Relaxed crystal structures

MgMnIr (P4/nmm), relaxed in r2SCAN:
{"group": "P4/nmm", "origin": 2, "cell": {"a": 3.129, "c": 9.479}, "sites": [["Mn", "2c", 0.25, 0.25, 0.0771], ["Ir", "2c", 0.25, 0.25, 0.7719], ["Mg", "2c", 0.25, 0.25, 0.3866]]}

MgMn2ZnGe2 (P4mm), relaxed in r2SCAN:
{"group": "P4mm", "cell": {"a": 3.973, "c": 6.329}, "sites": [["Mn", "2c", 0.5, 0, 0], ["Ge", "1a", 0, 0, 0.2591], ["Ge", "1b", 0.5, 0.5, 0.7495], ["Mg", "1b", 0.5, 0.5, 0.3369], ["Zn", "1a", 0, 0, 0.6735]]}

KMn4IrAs2 (P4/mmm), relaxed in r2SCAN:
{"group": "P4/mmm", "cell": {"a": 4.27, "c": 9.515}, "sites": [["K", "1a", 0, 0, 0], ["As", "2h", 0.5, 0.5, 0.2084], ["Mn", "4i", 0, 0.5, 0.3494], ["Ir", "1b", 0, 0, 0.5]]}

NaMn2PtAs (P4/nmm), relaxed in r2SCAN:
{"group": "P4/nmm", "origin": 2, "cell": {"a": 4.068, "c": 10.886}, "sites": [["Mn", "4f", 0.75, 0.25, 0.1644], ["Pt", "2c", 0.25, 0.25, 0.996], ["As", "2c", 0.25, 0.25, 0.3126], ["Na", "2c", 0.25, 0.25, 0.5952]]}

LiMn2CuAs2 (P4/nmm), relaxed in r2SCAN:
{"group": "P4/nmm", "origin": 2, "cell": {"a": 4.178, "c": 11.871}, "sites": [["Li", "2a", 0.75, 0.25, 0], ["Cu", "2b", 0.75, 0.25, 0.5], ["Mn", "4f", 0.75, 0.25, 0.2582], ["As", "2c", 0.25, 0.25, 0.1351], ["As", "2c", 0.25, 0.25, 0.6172]]}

KMn3CuAs3 (P4mm), relaxed in r2SCAN:
{"group": "P4mm", "cell": {"a": 4.136, "c": 19.715}, "sites": [["K", "1a", 0, 0, 0], ["As", "1b", 0.5, 0.5, 0.1067], ["Mn", "2c", 0.5, 0, 0.1784], ["As", "1a", 0, 0, 0.2586], ["Mn", "2c", 0.5, 0, 0.3386], ["As", "1b", 0.5, 0.5, 0.4104], ["K", "1a", 0, 0, 0.5151], ["As", "1b", 0.5, 0.5, 0.6175], ["Mn", "2c", 0.5, 0, 0.6881], ["As", "1a", 0, 0, 0.765], ["Cu", "2c", 0.5, 0, 0.8383], ["As", "1b", 0.5, 0.5, 0.9023]]}

KMn3CuAs3 (P4/nmm), relaxed in r2SCAN:
{"group": "P4/nmm", "origin": 2, "cell": {"a": 4.179, "c": 18.885}, "sites": [["Mn", "2a", 0.75, 0.25, 0], ["As", "2c", 0.25, 0.25, 0.0713], ["K", "2c", 0.25, 0.25, 0.8273], ["As", "2c", 0.25, 0.25, 0.2748], ["Mn", "4f", 0.75, 0.25, 0.3479], ["As", "2c", 0.25, 0.25, 0.5723], ["Cu", "2b", 0.75, 0.25, 0.5]]}

BaMn3NiAs3 (P4/nmm), relaxed in r2SCAN:
{"group": "P4/nmm", "origin": 2, "cell": {"a": 4.133, "c": 18.934}, "sites": [["Mn", "2a", 0.75, 0.25, 0], ["As", "2c", 0.25, 0.25, 0.0785], ["Ba", "2c", 0.25, 0.25, 0.821], ["As", "2c", 0.25, 0.25, 0.2796], ["Mn", "4f", 0.75, 0.25, 0.3574], ["As", "2c", 0.25, 0.25, 0.5616], ["Ni", "2b", 0.75, 0.25, 0.5]]}

KLiMn5Cu2As5 (P4/nmm), relaxed in r2SCAN:
{"group": "P4/nmm", "origin": 2, "cell": {"a": 4.178, "c": 30.734}, "sites": [["Mn", "2a", 0.75, 0.25, 0], ["As", "2c", 0.25, 0.25, 0.0437], ["K", "2c", 0.25, 0.25, 0.8938], ["As", "2c", 0.25, 0.25, 0.1683], ["Mn", "4f", 0.75, 0.25, 0.2134], ["As", "2c", 0.25, 0.25, 0.7376], ["Cu", "4f", 0.75, 0.25, 0.3067], ["As", "2c", 0.25, 0.25, 0.3521], ["Mn", "4f", 0.75, 0.25, 0.4002], ["As", "2c", 0.25, 0.25, 0.5522], ["Li", "2b", 0.75, 0.25, 0.5]]}

KLiMn5Cu2As5 (P-4m2), relaxed in r2SCAN:
{"group": "P-4m2", "cell": {"a": 4.173, "c": 30.561}, "sites": [["Mn", "1a", 0, 0, 0], ["Mn", "1b", 0.5, 0.5, 0], ["As", "2g", 0, 0.5, 0.044], ["K", "2g", 0, 0.5, 0.8932], ["As", "2g", 0, 0.5, 0.1685], ["Mn", "2e", 0, 0, 0.2138], ["Mn", "2f", 0.5, 0.5, 0.2145], ["As", "2g", 0, 0.5, 0.7367], ["Li", "2e", 0, 0, 0.3098], ["Cu", "2f", 0.5, 0.5, 0.3095], ["As", "2g", 0, 0.5, 0.3582], ["Mn", "2e", 0, 0, 0.4065], ["Mn", "2f", 0.5, 0.5, 0.4056], ["As", "2g", 0, 0.5, 0.5454], ["Cu", "1c", 0.5, 0.5, 0.5], ["Cu", "1d", 0, 0, 0.5]]}

KLiMn5Cu2As5 (P4/nmm), relaxed in r2SCAN:
{"group": "P4/nmm", "origin": 2, "cell": {"a": 4.075, "c": 32.168}, "sites": [["Li", "2a", 0.75, 0.25, 0], ["As", "2c", 0.25, 0.25, 0.0502], ["Mn", "4f", 0.75, 0.25, 0.0972], ["As", "2c", 0.25, 0.25, 0.857], ["K", "2c", 0.25, 0.25, 0.2057], ["As", "2c", 0.25, 0.25, 0.7285], ["Mn", "4f", 0.75, 0.25, 0.3163], ["As", "2c", 0.25, 0.25, 0.3644], ["Cu", "4f", 0.75, 0.25, 0.4096], ["As", "2c", 0.25, 0.25, 0.545], ["Mn", "2c", 0.25, 0.25, 0.4669]]}

KLiMn5Cu2As5 (P4/nmm), relaxed in r2SCAN:
{"group": "P4/nmm", "origin": 2, "cell": {"a": 4.155, "c": 31.289}, "sites": [["Li", "2a", 0.75, 0.25, 0], ["As", "2c", 0.25, 0.25, 0.0512], ["Mn", "4f", 0.75, 0.25, 0.0984], ["As", "2c", 0.25, 0.25, 0.8567], ["K", "2c", 0.25, 0.25, 0.206], ["As", "2c", 0.25, 0.25, 0.7291], ["Mn", "4f", 0.75, 0.25, 0.3155], ["As", "2c", 0.25, 0.25, 0.3644], ["Cu", "4f", 0.75, 0.25, 0.4078], ["As", "2c", 0.25, 0.25, 0.5472], ["Mn", "2b", 0.75, 0.25, 0.5]]}
